Relaxed structures: In0.75Ga0.25As/GaAs0.1875Sb0.8125 on AlAs0.25Sb0.75(001)

Each layer is strained to the substrate's lattice, and an alloy is one quasirandom cell.

Bulk GaAs0.1875Sb0.8125, strained in its (001) plane (3 As, 16 Ga and 13 Sb atoms), relaxed in r2SCAN+rVV10:
32
Lattice="8.5419 0 0 0 8.5419 0 0 0 12.0159" pbc="T T T"
Ga 0.019 4.272 0.725
Ga 4.252 4.258 0.748
Ga 0.097 0.003 0.835
Ga 4.17 0.018 0.856
As 2.116 0.022 2.285
Sb 6.421 0.015 2.277
Sb 2.12 4.259 2.278
Sb 6.424 4.251 2.279
Ga 2.129 6.504 3.675
Ga 2.05 2.048 3.761
Ga 6.408 6.422 3.78
Ga 6.509 2.11 3.861
As 0.04 2.095 5.256
Sb 4.247 2.103 5.258
Sb 0.032 6.43 5.256
Sb 4.235 6.442 5.257
Ga 0.023 4.167 6.652
Ga 4.257 4.27 6.735
Ga 4.172 0.006 6.838
Ga 0.089 0.085 6.754
As 2.114 0.018 8.23
Sb 6.418 0.017 8.234
Sb 2.12 4.256 8.235
Sb 6.427 4.254 8.237
Ga 2.133 2.039 9.678
Ga 2.117 6.505 9.658
Ga 6.404 2.115 9.79
Ga 6.422 6.428 9.766
Sb 0.034 2.102 11.265
Sb 4.233 2.102 11.265
Sb 0.035 6.444 11.266
Sb 4.235 6.443 11.264

A superlattice of the two layers (29 As, 29 Ga, 19 In and 19 Sb atoms), relaxed in r2SCAN:
96
Lattice="8.5419 0 0 0 8.5419 0 0 0 35.7655" pbc="T T T"
In 0.001 0.08 0.705
In 0.031 4.189 0.672
Ga 4.241 4.265 0.713
In 4.275 0 0.755
As 6.307 4.258 2.095
As 2.135 0.002 2.25
As 6.412 0.015 2.24
As 2.238 4.266 2.162
In 2.203 2.154 3.735
In 6.339 2.172 3.716
In 6.366 6.372 3.695
In 2.181 6.386 3.754
As 8.536 2.154 5.141
As 8.519 6.395 5.188
As 4.277 2.141 5.349
As 4.303 6.406 5.353
Ga 4.29 0.017 6.69
In 8.512 0.027 6.677
Ga 4.288 4.26 6.684
In 8.516 4.252 6.683
As 2.234 4.275 8.04
As 2.24 0 8.066
As 6.3 4.183 8.128
As 6.29 0.1 8.155
In 2.189 2.156 9.577
Ga 6.332 2.161 9.568
In 2.202 6.39 9.581
In 6.345 6.396 9.576
As 8.43 2.143 10.912
As 8.54 6.408 11.005
As 4.367 2.233 11.089
As 4.279 6.311 11.184
In 8.517 0.027 12.488
In 8.507 4.252 12.5
In 4.291 0.024 12.551
Ga 4.307 4.251 12.55
As 2.227 4.249 13.906
As 2.119 0.018 14.01
As 6.317 4.27 14.007
As 6.42 8.54 14.06
In 2.15 2.165 15.508
In 2.164 6.374 15.479
In 6.392 2.135 15.561
In 6.382 6.404 15.57
As 0.033 6.398 17.036
As 0.022 2.144 17.052
As 4.248 2.125 17.088
As 4.241 6.414 17.117
Ga 0.003 4.275 18.349
Ga 4.27 4.248 18.404
Ga 0.096 8.539 18.374
Ga 4.175 0.022 18.451
As 2.106 0.021 19.853
Sb 6.436 0.014 19.852
Sb 2.112 4.256 19.885
Sb 6.432 4.252 19.918
Ga 2.047 2.039 21.343
Ga 2.123 6.51 21.256
Ga 6.417 6.437 21.378
Ga 6.522 2.096 21.454
As 0.047 2.086 22.85
Sb 4.25 2.095 22.837
Sb 4.233 6.446 22.837
Sb 0.038 6.432 22.85
Ga 0.029 4.163 24.238
Ga 0.093 0.082 24.343
Ga 4.26 4.267 24.31
Ga 4.17 0.005 24.419
As 2.117 0.016 25.808
Sb 6.418 0.015 25.81
Sb 2.125 4.252 25.818
Sb 6.43 4.252 25.817
Ga 2.119 6.508 27.233
Ga 2.134 2.03 27.255
Ga 6.426 6.43 27.342
Ga 6.407 2.11 27.367
Sb 0.038 2.085 28.843
Sb 4.232 2.093 28.833
Sb 4.237 6.445 28.832
Sb 0.039 6.458 28.842
Ga 0.032 4.272 30.285
Ga 4.242 4.254 30.314
Ga 4.173 0.015 30.447
Ga 0.093 0 30.462
Sb 6.426 4.247 31.803
As 2.136 0.02 31.895
Sb 6.4 0.014 31.898
Sb 2.119 4.258 31.851
Ga 6.387 6.373 33.344
Ga 2.15 6.49 33.272
Ga 2.061 2.062 33.358
Ga 6.496 2.158 33.43
As 0.025 2.119 34.797
Sb 0.017 6.421 34.789
Sb 4.258 2.202 34.858
Sb 4.25 6.336 34.858
